Relaxed crystal structures

Ti3RuO8 (Immm), relaxed in r2SCAN+rVV10:
{"group": "Immm", "cell": {"a": 5.943, "b": 6.46, "c": 6.519}, "sites": [["Ti", "2a", 0, 0, 0], ["Ti", "4f", 0.246, 0.5, 0], ["Ru", "2b", 0, 0.5, 0.5], ["O", "4g", 0, 0.3061, 0], ["O", "4h", 0, 0.1983, 0.5], ["O", "8m", 0.2425, 0, 0.1996]]}

Ca5VO6 (C2/m), relaxed in r2SCAN+rVV10:
{"group": "C2/m", "cell": {"a": 5.742, "b": 9.944, "c": 5.734, "beta": 109.48}, "sites": [["Ca", "2a", 0, 0, 0], ["Ca", "4g", 0, 0.3353, 0], ["Ca", "4h", 0, 0.1669, 0.5], ["V", "2d", 0, 0.5, 0.5], ["O", "4i", 0.2597, 0, 0.742], ["O", "8j", 0.2421, 0.3394, 0.7442]]}

AlVO3 (R3c), relaxed in r2SCAN+rVV10:
{"group": "R3c", "cell": {"a": 4.919, "c": 13.226}, "sites": [["Al", "6a", 0, 0, 0.1511], ["V", "6a", 0, 0, 0.3572], ["O", "18b", 0.2892, -0.0259, 0.2507]]}
